Relaxed structures from a DFT study of a Si dangling bond (backed by three O) near the interface of SiO2 on Si(001) (model 2)

They can include metastable forms and reference structures, such as a clean host or a free molecule. Learned potentials proposed many of the starting structures, and made any amorphous part.

A reaction's end (H8NO84Si167, net moment 1 μB), relaxed in r2SCAN:
260
Lattice="12.1738 0 0 0 12.1738 0 0.0833 -0.0539 29.9199" pbc="T T T"
H 12.112 8.172 0.056
Si 9.065 6.953 0.22
Si 7.022 10.753 0.563
Si 4.102 5.24 0.682
O 7.85 7.945 0.656
Si 0.936 0.415 0.832
O 8.587 5.572 0.914
O 3.839 6.793 1.049
H 3.501 1.239 1.121
Si 10.056 3.013 1.089
Si 11.161 7.752 1.102
O 2.041 11.42 1.136
Si 4.886 1.763 1.24
Si 0.019 4.089 1.231
Si 10.91 11.651 1.266
Si 7.312 8.838 1.95
O 2.981 9.1 1.871
Si 6.134 0.059 2.227
Si 8.729 4.594 2.228
Si 1.133 2.333 2.311
Si 4.731 3.763 2.387
Si 3.532 7.651 2.41
Si 9.913 1.158 2.481
Si 12.055 6.065 2.467
Si 10.989 9.658 2.465
Si 2.508 10.561 2.453
Si 6.74 4.274 3.534
Si 5.581 7.999 3.5
Si 7.925 0.664 3.638
Si 9.027 9.19 3.62
Si 4.341 11.496 3.62
Si 2.953 3.004 3.695
Si 1.795 6.677 3.707
Si 10.265 5.461 3.816
Si 0.633 10.223 3.827
Si 11.638 1.814 3.88
Si 6.125 6.128 4.889
Si 3.674 1.163 4.981
Si 7.305 2.481 4.988
Si 9.641 7.351 5.042
Si 4.936 9.711 5.011
Si 8.489 10.995 5.015
Si 2.388 4.842 5.056
Si 0.044 12.106 5.131
Si 10.963 3.661 5.157
Si 1.217 8.432 5.169
Si 4.29 5.483 6.306
Si 1.889 0.564 6.42
Si 5.485 1.831 6.35
Si 9.107 3.034 6.426
Si 7.855 6.703 6.395
Si 11.499 7.887 6.436
Si 3.101 9.096 6.4
Si 6.702 10.36 6.399
Si 10.332 11.539 6.404
Si 0.611 4.272 6.485
Si 6.097 0.012 7.736
Si 4.879 3.663 7.714
Si 3.68 7.273 7.741
Si 9.737 1.195 7.759
Si 1.247 2.399 7.768
Si 8.499 4.875 7.759
Si 12.143 6.091 7.817
Si 7.281 8.531 7.759
Si 10.937 9.728 7.779
Si 2.48 10.92 7.771
Si 7.921 0.582 9.109
Si 11.581 1.78 9.115
Si 3.066 3.04 9.109
Si 6.686 4.25 9.121
Si 10.317 5.462 9.149
Si 1.836 6.718 9.116
Si 5.467 7.918 9.124
Si 9.108 9.119 9.119
Si 0.62 10.334 9.11
Si 4.293 11.572 9.115
Si 2.447 4.878 10.448
Si 3.668 1.206 10.482
Si 7.289 2.39 10.458
Si 10.942 3.604 10.46
Si 6.098 6.101 10.468
Si 9.727 7.317 10.486
Si 1.226 8.538 10.501
Si 4.876 9.757 10.479
Si 8.527 10.946 10.485
Si 12.193 12.135 10.505
Si 9.116 2.965 11.807
Si 0.604 4.261 11.775
Si 4.275 5.483 11.81
Si 7.911 6.729 11.844
Si 11.546 7.94 11.847
Si 3.051 9.185 11.849
Si 6.698 10.366 11.836
Si 1.86 0.566 11.862
Si 5.484 1.795 11.857
Si 10.362 11.505 11.861
Si 1.26 2.452 13.113
Si 8.504 4.827 13.089
Si 12.123 6.074 13.125
Si 3.688 7.335 13.13
Si 9.711 1.139 13.197
Si 4.911 3.663 13.171
Si 7.349 8.597 13.212
Si 10.982 9.72 13.309
Si 2.439 10.943 13.325
Si 6.033 12.127 13.252
Si 11.607 1.813 14.416
Si 1.804 6.74 14.373
Si 3.086 3.045 14.486
Si 6.742 4.277 14.528
Si 10.27 5.434 14.462
Si 5.516 7.946 14.502
Si 7.867 0.525 14.586
Si 9.145 9.146 14.687
Si 0.614 10.336 14.737
Si 4.266 11.501 14.738
Si 2.543 4.98 15.683
Si 7.396 2.449 15.847
Si 10.968 3.601 15.765
Si 6.351 6.205 15.822
Si 3.669 1.288 15.944
Si 9.403 7.109 15.878
Si 12.189 0.149 15.95
Si 1.161 8.351 15.969
Si 4.846 9.561 16.093
Si 8.49 10.972 16.115
O 7.865 6.662 16.454
Si 0.607 4.487 16.927
Si 4.219 6.029 17.027
Si 10.131 0.265 17.137
Si 11.488 7.287 17.12
Si 5.554 2.002 17.181
Si 9.356 2.593 17.164
Si 1.801 0.918 17.325
Si 3.207 8.219 17.284
Si 6.744 9.938 17.502
O 12.127 5.853 17.597
O 5.291 3.313 18.114
O 6.026 0.853 18.241
H 2.164 11.967 18.227
Si 1.447 3.006 18.486
O 11.342 8.062 18.545
O 9.132 3.336 18.658
Si 4.247 4.404 18.702
O 2.986 8.541 18.897
Si 5.988 11.588 18.946
O 2.861 3.619 19.058
O 9.922 10.163 19.175
Si 10.579 11.638 19.241
Si 7.266 8.4 19.331
O 8.821 7.858 19.428
O 6.243 7.133 19.507
Si 10.241 8.634 19.545
O 4.525 11.376 19.619
O 0.431 2.913 19.763
O 12.108 11.655 19.817
O 4.862 4.94 20.109
O 7.053 11.704 20.211
Si 8.902 3.262 20.25
O 9.696 0.181 20.427
Si 2.924 8.343 20.499
O 7.865 2.037 20.579
H 7.05 9.217 20.554
Si 5.358 6.375 20.651
O 2.334 0.05 20.842
Si 8.172 0.494 20.769
O 10.288 2.933 21.012
O 8.217 4.54 20.971
O 4.052 7.28 21.002
O 1.426 7.941 20.964
O 10.941 8.657 20.997
Si 3.656 11.28 20.971
Si 11.886 2.76 21.184
O 3.235 9.752 21.224
Si 0.747 12.102 21.156
O 0.11 1.294 21.746
Si 12.177 7.914 21.733
O 11.717 6.369 21.814
O 6.29 6.027 21.949
O 4.582 11.73 22.219
O 0.162 3.844 22.28
Si 7.32 4.822 22.308
O 0.605 10.978 22.286
N 8.223 0.106 22.545
O 6.556 3.444 22.747
H 9.208 0.104 22.824
H 7.878 11.341 22.751
Si 12.025 5.274 22.947
H 7.735 0.734 23.197
O 0.075 8.636 23.199
O 8.242 5.214 23.588
Si 12.211 10.213 23.57
O 1.152 5.787 23.733
Si 4.606 0.007 23.766
O 4.97 1.578 23.752
O 10.694 10.786 23.823
O 10.815 5.263 24.002
Si 6.089 2.674 24.094
O 3.172 11.891 24.436
Si 9.425 4.79 24.622
O 5.786 11.413 24.562
O 7.351 1.831 24.739
O 9.54 3.169 24.763
O 8.222 10.598 24.814
O 0.967 10.507 24.866
O 3.24 5.194 25.017
O 5.603 6.347 24.977
O 6.295 8.882 24.957
O 5.508 3.742 25.128
Si 9.739 11.071 25.111
Si 1.655 5.39 25.203
O 9.628 0.526 25.254
Si 6.716 10.378 25.38
Si 8.817 1.923 25.481
Si 4.737 5.097 25.534
Si 2.391 10.966 25.508
O 0.972 3.962 25.605
Si 6.044 7.598 25.899
O 3.311 9.693 25.894
O 9.206 5.467 26.074
O 1.295 6.606 26.214
O 10.335 10.142 26.261
O 2.921 2.469 26.553
O 7.397 7.266 26.712
O 0.456 1.541 26.815
Si 1.377 2.902 26.774
O 2.158 11.754 26.892
O 8.678 2.215 27.045
O 4.864 7.91 26.954
O 6.647 10.553 26.99
O 4.718 5.161 27.144
H 3.61 2.616 27.211
Si 8.283 6.038 27.284
Si 3.732 8.995 27.31
O 12.032 8.483 27.517
Si 1.105 7.408 27.615
Si 11.15 9.851 27.627
Si 0.911 0.228 27.69
O 7.297 4.832 27.751
O 2.432 8.286 27.948
O 12.022 11.196 27.862
O 5.452 2.918 28.089
O 1.135 3.685 28.146
Si 5.772 4.513 28.177
O 5.496 0.304 28.268
O 4.408 10.064 28.329
Si 5.824 10.879 28.395
O 9.268 0.139 28.485
O 9.158 6.603 28.521
Si 8.851 1.704 28.567
O 0.931 6.259 28.749
O 10.007 9.781 28.786
Si 5.848 1.676 29.074
O 1.279 0.751 29.174
O 7.445 1.802 29.342
Si 1.317 4.764 29.32
O 9.872 2.642 29.387
O 5.499 5.129 29.631
Si 9.386 11.096 29.607
O 2.897 4.694 29.739

A reaction's end (H8NO84Si167, net moment 1 μB), relaxed in r2SCAN:
260
Lattice="12.1738 0 0 0 12.1738 0 0.0833 -0.0539 29.9199" pbc="T T T"
H 12.133 8.182 0.059
Si 9.073 6.943 0.203
Si 7.026 10.745 0.559
Si 4.108 5.247 0.66
O 7.858 7.93 0.657
Si 0.941 0.414 0.819
O 8.61 5.57 0.927
O 3.868 6.8 1.045
H 3.533 1.233 1.125
Si 10.07 3.01 1.131
Si 11.168 7.754 1.087
O 2.049 11.424 1.136
Si 4.917 1.764 1.226
Si 0.03 4.096 1.232
Si 10.914 11.65 1.266
Si 7.323 8.833 1.94
O 2.993 9.102 1.875
Si 6.151 0.058 2.221
Si 8.736 4.599 2.242
Si 1.141 2.334 2.305
Si 4.74 3.765 2.368
Si 3.546 7.651 2.403
Si 2.518 10.565 2.447
Si 9.928 1.146 2.504
Si 12.061 6.072 2.463
Si 10.998 9.655 2.461
Si 6.74 4.276 3.534
Si 5.591 7.998 3.499
Si 7.931 0.662 3.643
Si 9.037 9.187 3.616
Si 4.354 11.498 3.613
Si 2.964 3.007 3.68
Si 1.803 6.679 3.697
Si 10.279 5.466 3.821
Si 0.642 10.223 3.821
Si 11.658 1.812 3.885
Si 6.131 6.128 4.892
Si 3.682 1.165 4.973
Si 7.31 2.482 4.988
Si 2.395 4.842 5.045
Si 9.643 7.354 5.042
Si 4.943 9.713 5.008
Si 8.495 10.991 5.015
Si 0.057 12.103 5.129
Si 10.975 3.66 5.156
Si 1.228 8.432 5.16
Si 5.49 1.831 6.346
Si 4.293 5.482 6.302
Si 1.901 0.563 6.414
Si 9.114 3.038 6.42
Si 7.858 6.706 6.397
Si 11.507 7.891 6.424
Si 3.109 9.095 6.394
Si 6.707 10.358 6.398
Si 10.339 11.539 6.397
Si 0.621 4.275 6.479
Si 6.101 0.012 7.729
Si 4.883 3.661 7.708
Si 3.684 7.274 7.736
Si 9.741 1.195 7.751
Si 1.253 2.401 7.761
Si 8.501 4.877 7.757
Si 12.146 6.094 7.807
Si 7.282 8.53 7.76
Si 10.941 9.729 7.773
Si 2.49 10.92 7.766
Si 7.925 0.585 9.1
Si 11.585 1.783 9.105
Si 3.069 3.039 9.103
Si 6.688 4.253 9.116
Si 10.321 5.467 9.141
Si 1.837 6.718 9.108
Si 5.467 7.918 9.123
Si 9.111 9.12 9.114
Si 0.625 10.335 9.101
Si 4.298 11.572 9.111
Si 10.947 3.607 10.446
Si 2.444 4.877 10.439
Si 3.671 1.204 10.476
Si 7.293 2.392 10.45
Si 6.098 6.102 10.467
Si 9.727 7.318 10.48
Si 1.228 8.538 10.491
Si 4.875 9.758 10.48
Si 8.529 10.945 10.477
Si 12.195 12.136 10.492
Si 5.488 1.793 11.848
Si 9.122 2.97 11.793
Si 0.604 4.259 11.769
Si 4.27 5.484 11.803
Si 7.91 6.731 11.84
Si 11.549 7.942 11.836
Si 3.046 9.187 11.849
Si 6.7 10.369 11.83
Si 1.859 0.567 11.851
Si 10.366 11.503 11.852
Si 1.256 2.448 13.107
Si 8.5 4.827 13.08
Si 12.127 6.077 13.115
Si 3.677 7.335 13.126
Si 9.717 1.143 13.178
Si 4.91 3.658 13.155
Si 7.35 8.6 13.207
Si 6.036 12.13 13.245
Si 10.982 9.72 13.305
Si 2.425 10.946 13.324
Si 11.608 1.795 14.409
Si 10.275 5.434 14.444
Si 1.794 6.749 14.378
Si 3.086 3.04 14.469
Si 6.74 4.265 14.517
Si 5.509 7.953 14.486
Si 7.88 0.534 14.564
Si 9.139 9.165 14.686
Si 0.601 10.341 14.749
Si 4.257 11.505 14.718
Si 10.979 3.596 15.733
Si 2.554 4.981 15.662
Si 7.404 2.444 15.843
Si 6.349 6.202 15.799
Si 3.665 1.286 15.93
Si 9.399 7.112 15.859
Si 12.162 0.148 15.975
Si 1.141 8.351 15.989
Si 4.83 9.566 16.069
Si 8.495 11.002 16.108
O 7.867 6.644 16.42
Si 0.624 4.46 16.903
Si 4.221 6.031 17.017
Si 11.469 7.259 17.144
Si 10.118 0.286 17.195
Si 5.558 1.978 17.174
Si 9.37 2.617 17.156
Si 1.802 0.898 17.319
Si 3.204 8.22 17.29
Si 6.735 9.955 17.45
O 12.134 5.823 17.556
O 5.306 3.323 18.057
O 5.976 0.826 18.23
H 2.18 11.936 18.199
Si 1.454 2.984 18.477
O 9.186 3.416 18.607
O 11.284 7.941 18.6
Si 4.257 4.39 18.678
O 3.009 8.515 18.902
O 2.877 3.597 19.016
Si 6.011 11.562 18.957
O 10.001 10.152 19.076
Si 7.232 8.423 19.314
Si 10.55 11.656 19.328
O 8.785 7.92 19.539
O 6.259 7.126 19.554
Si 10.239 8.651 19.578
O 4.547 11.328 19.626
O 0.442 2.925 19.745
O 12.11 11.684 19.826
O 4.867 4.92 20.079
O 7.122 11.62 20.138
Si 8.905 3.204 20.195
O 7.906 1.953 20.36
O 9.681 0.084 20.549
Si 2.936 8.318 20.512
Si 5.36 6.335 20.674
O 2.355 0.016 20.819
Si 8.132 0.445 20.897
O 8.22 4.472 20.948
O 1.429 7.92 20.948
O 10.296 2.879 20.954
O 4.048 7.235 21.011
O 10.972 8.717 21.007
Si 3.678 11.252 20.982
Si 11.887 2.754 21.168
O 3.252 9.72 21.233
Si 0.77 12.105 21.164
O 0.18 1.319 21.745
Si 12.188 7.93 21.738
O 11.688 6.398 21.811
H 6.667 9.348 21.906
O 6.279 5.938 21.955
O 0.13 3.869 22.244
O 4.586 11.701 22.235
Si 7.34 4.747 22.297
O 0.633 10.989 22.301
N 7.822 0.316 22.544
H 6.55 9.03 22.572
O 6.639 3.355 22.762
Si 12.003 5.288 22.93
H 7.531 11.583 22.877
H 8.549 0.658 23.152
O 0.118 8.64 23.201
O 8.255 5.218 23.556
Si 12.22 10.218 23.576
O 1.14 5.787 23.711
Si 4.618 -0.007 23.777
O 4.958 1.56 23.79
O 10.706 10.757 23.821
O 10.816 5.269 24.009
Si 6.119 2.617 24.111
O 3.159 11.883 24.421
Si 9.418 4.776 24.598
O 5.724 11.381 24.649
O 9.527 3.158 24.715
O 8.208 10.596 24.826
O 0.964 10.501 24.886
O 7.291 1.888 24.977
O 5.463 3.758 25.039
O 3.215 5.229 25.022
O 5.586 6.363 24.967
O 6.302 8.871 24.998
Si 9.724 11.087 25.064
O 9.619 0.534 25.245
Si 1.631 5.405 25.188
Si 6.72 10.375 25.402
Si 8.824 1.933 25.497
Si 4.725 5.096 25.491
Si 2.394 10.969 25.502
O 0.955 3.977 25.607
Si 6.03 7.586 25.919
O 3.307 9.693 25.906
O 9.192 5.447 26.059
O 1.257 6.62 26.199
O 10.317 10.186 26.258
O 2.909 2.468 26.532
O 7.37 7.229 26.745
O 0.45 1.548 26.817
Si 1.372 2.908 26.761
O 2.162 11.759 26.892
O 4.848 7.895 26.977
O 6.667 10.526 27.026
O 8.854 2.268 27.068
O 4.728 5.144 27.11
H 3.616 2.625 27.167
Si 8.278 6.003 27.274
Si 3.719 8.988 27.315
O 12.011 8.494 27.513
Si 1.081 7.42 27.598
Si 11.137 9.872 27.602
Si 0.911 0.231 27.679
O 7.307 4.789 27.756
O 12.023 11.202 27.878
O 2.413 8.284 27.951
O 5.428 2.902 28.074
O 1.143 3.681 28.146
Si 5.769 4.494 28.144
O 5.495 0.285 28.288
O 4.401 10.05 28.347
Si 5.818 10.859 28.396
O 9.283 0.148 28.508
O 9.159 6.57 28.517
Si 8.896 1.721 28.569
O 0.907 6.263 28.736
O 10.009 9.784 28.786
Si 5.865 1.671 29.048
O 1.281 0.755 29.171
O 7.46 1.822 29.296
Si 1.308 4.774 29.301
O 9.892 2.635 29.446
O 5.492 5.116 29.602
Si 9.39 11.093 29.602
O 2.881 4.716 29.75

A reaction's end (H8NO84Si167, net moment 1 μB), relaxed in r2SCAN:
260
Lattice="12.1738 0 0 0 12.1738 0 0.0833 -0.0539 29.9199" pbc="T T T"
H 12.13 8.186 0.055
Si 9.07 6.946 0.198
Si 7.023 10.747 0.553
Si 4.106 5.249 0.655
O 7.854 7.932 0.655
Si 0.939 0.418 0.815
O 8.61 5.571 0.919
O 3.864 6.802 1.042
H 3.53 1.235 1.119
Si 10.068 3.013 1.129
Si 11.165 7.758 1.083
O 2.046 11.427 1.132
Si 4.914 1.766 1.219
Si 0.029 4.099 1.228
Si 10.911 11.654 1.261
Si 7.32 8.836 1.937
O 2.99 9.105 1.871
Si 6.148 0.06 2.215
Si 8.734 4.602 2.236
Si 1.139 2.337 2.301
Si 4.738 3.767 2.363
Si 3.542 7.653 2.399
Si 2.515 10.568 2.443
Si 9.926 1.149 2.501
Si 12.058 6.076 2.459
Si 10.995 9.658 2.456
Si 6.737 4.279 3.529
Si 5.588 8.001 3.495
Si 7.928 0.664 3.639
Si 9.034 9.191 3.612
Si 4.352 11.501 3.608
Si 2.962 3.01 3.676
Si 1.8 6.682 3.694
Si 10.276 5.469 3.817
Si 0.639 10.226 3.817
Si 11.656 1.815 3.881
Si 6.128 6.131 4.888
Si 3.679 1.167 4.968
Si 7.307 2.485 4.984
Si 2.392 4.845 5.041
Si 9.64 7.357 5.038
Si 4.94 9.716 5.004
Si 8.491 10.994 5.011
Si 0.054 12.106 5.125
Si 10.972 3.663 5.152
Si 1.225 8.435 5.157
Si 5.488 1.834 6.341
Si 4.29 5.484 6.298
Si 1.898 0.566 6.41
Si 9.111 3.04 6.416
Si 7.855 6.708 6.393
Si 11.504 7.894 6.421
Si 3.105 9.098 6.391
Si 6.704 10.361 6.394
Si 10.336 11.542 6.393
Si 0.618 4.277 6.475
Si 6.097 0.014 7.726
Si 9.738 1.198 7.747
Si 4.88 3.664 7.704
Si 3.68 7.277 7.732
Si 1.25 2.403 7.757
Si 8.498 4.879 7.753
Si 12.143 6.096 7.804
Si 7.278 8.533 7.756
Si 10.938 9.732 7.769
Si 2.487 10.923 7.762
Si 7.922 0.587 9.096
Si 11.582 1.785 9.101
Si 3.066 3.042 9.099
Si 6.685 4.255 9.112
Si 10.318 5.469 9.137
Si 1.833 6.721 9.104
Si 5.464 7.921 9.119
Si 9.108 9.122 9.11
Si 0.622 10.337 9.097
Si 4.295 11.574 9.107
Si 7.289 2.394 10.447
Si 10.944 3.609 10.443
Si 2.441 4.879 10.436
Si 3.668 1.207 10.473
Si 6.095 6.104 10.463
Si 9.724 7.32 10.476
Si 1.225 8.54 10.487
Si 4.872 9.76 10.477
Si 8.526 10.947 10.474
Si 12.192 12.139 10.489
Si 1.856 0.569 11.848
Si 5.485 1.795 11.845
Si 9.118 2.971 11.79
Si 0.601 4.261 11.765
Si 4.267 5.486 11.799
Si 7.907 6.733 11.836
Si 11.545 7.944 11.833
Si 3.042 9.19 11.845
Si 6.697 10.371 11.827
Si 10.363 11.505 11.849
Si 1.252 2.449 13.104
Si 8.496 4.829 13.077
Si 12.123 6.079 13.111
Si 3.675 7.338 13.122
Si 9.713 1.144 13.176
Si 4.906 3.66 13.152
Si 7.347 8.602 13.204
Si 6.033 12.133 13.242
Si 10.978 9.722 13.302
Si 2.423 10.947 13.321
Si 11.605 1.797 14.406
Si 10.271 5.436 14.44
Si 1.791 6.75 14.373
Si 3.082 3.042 14.467
Si 6.737 4.267 14.513
Si 5.506 7.955 14.485
Si 7.875 0.535 14.563
Si 9.135 9.166 14.683
Si 0.598 10.342 14.744
Si 4.255 11.506 14.717
Si 10.976 3.599 15.729
Si 2.549 4.983 15.66
Si 7.4 2.446 15.84
Si 6.345 6.204 15.796
Si 3.661 1.288 15.928
Si 9.396 7.114 15.856
Si 12.159 0.149 15.971
Si 1.139 8.352 15.981
Si 4.828 9.568 16.07
Si 8.491 11.001 16.108
O 7.863 6.647 16.417
Si 0.618 4.464 16.901
Si 4.217 6.032 17.014
Si 11.467 7.263 17.137
Si 10.115 0.287 17.192
Si 5.555 1.98 17.172
Si 9.367 2.619 17.152
Si 1.797 0.9 17.315
Si 3.2 8.22 17.285
Si 6.731 9.957 17.455
O 12.129 5.828 17.556
O 5.3 3.324 18.057
O 5.978 0.828 18.226
H 2.174 11.939 18.198
Si 1.447 2.986 18.473
O 9.186 3.421 18.602
O 11.287 7.96 18.587
Si 4.251 4.391 18.676
O 3.001 8.516 18.897
O 2.871 3.598 19.013
Si 6.008 11.567 18.959
O 9.984 10.156 19.083
Si 7.23 8.416 19.312
Si 10.542 11.658 19.326
O 6.254 7.12 19.545
O 8.786 7.91 19.512
Si 10.234 8.652 19.57
O 4.54 11.336 19.62
O 0.435 2.923 19.741
O 12.103 11.684 19.822
O 4.858 4.92 20.079
O 7.114 11.627 20.146
Si 8.901 3.212 20.19
O 7.899 1.962 20.352
O 9.675 0.095 20.543
Si 2.93 8.32 20.507
Si 5.355 6.335 20.669
O 2.349 0.02 20.817
Si 8.126 0.456 20.895
O 8.216 4.479 20.943
O 1.425 7.92 20.947
O 10.29 2.884 20.953
O 4.046 7.24 21.005
O 10.965 8.711 21
Si 3.672 11.255 20.977
Si 11.881 2.754 21.164
O 3.246 9.723 21.226
Si 0.764 12.106 21.159
O 0.171 1.318 21.741
Si 12.182 7.93 21.733
O 11.685 6.396 21.807
O 6.275 5.943 21.95
H 7.647 9.234 21.961
O 0.128 3.868 22.241
O 4.583 11.698 22.23
Si 7.339 4.755 22.293
O 0.628 10.987 22.294
N 7.828 0.344 22.546
H 8.028 9.089 22.587
O 6.642 3.363 22.763
Si 12.002 5.288 22.926
H 7.572 11.606 22.892
H 8.557 0.711 23.137
O 0.108 8.641 23.197
O 8.257 5.23 23.549
Si 12.214 10.22 23.57
O 1.14 5.788 23.705
Si 4.616 -0.003 23.77
O 4.958 1.564 23.778
O 10.702 10.763 23.817
O 10.818 5.27 24.007
Si 6.117 2.621 24.107
O 3.156 11.89 24.414
Si 9.417 4.782 24.594
O 5.721 11.387 24.644
O 9.519 3.164 24.709
O 8.208 10.609 24.827
O 0.962 10.504 24.878
O 7.286 1.892 24.979
O 5.455 3.759 25.036
O 3.214 5.239 25.02
O 5.59 6.363 24.959
O 6.307 8.875 24.977
Si 9.724 11.098 25.063
O 9.621 0.544 25.245
Si 1.629 5.408 25.183
Si 6.716 10.378 25.393
Si 8.82 1.94 25.496
Si 4.724 5.101 25.487
Si 2.391 10.974 25.494
O 0.957 3.978 25.601
Si 6.033 7.593 25.901
O 3.305 9.699 25.896
O 9.191 5.454 26.054
O 1.249 6.622 26.192
O 10.319 10.194 26.254
O 2.907 2.466 26.534
O 7.372 7.237 26.732
O 0.449 1.551 26.814
Si 1.37 2.911 26.757
O 2.158 11.761 26.886
O 4.851 7.903 26.959
O 6.661 10.523 27.018
O 8.853 2.276 27.066
O 4.726 5.15 27.106
H 3.617 2.638 27.163
Si 8.276 6.012 27.267
Si 3.72 8.992 27.303
O 12.011 8.5 27.509
Si 1.08 7.423 27.592
Si 11.137 9.877 27.599
Si 0.911 0.235 27.675
O 7.304 4.799 27.75
O 2.415 8.284 27.939
O 12.023 11.207 27.878
O 5.429 2.907 28.069
O 1.138 3.687 28.14
Si 5.767 4.5 28.139
O 5.497 0.288 28.281
O 4.397 10.052 28.339
Si 5.815 10.861 28.388
O 9.279 0.151 28.502
O 9.156 6.578 28.511
Si 8.894 1.725 28.567
O 0.908 6.269 28.733
O 10.007 9.787 28.782
Si 5.863 1.675 29.042
O 1.282 0.76 29.166
O 7.458 1.827 29.293
Si 1.306 4.779 29.297
O 9.892 2.637 29.444
O 5.49 5.12 29.598
Si 9.387 11.096 29.597
O 2.879 4.718 29.744
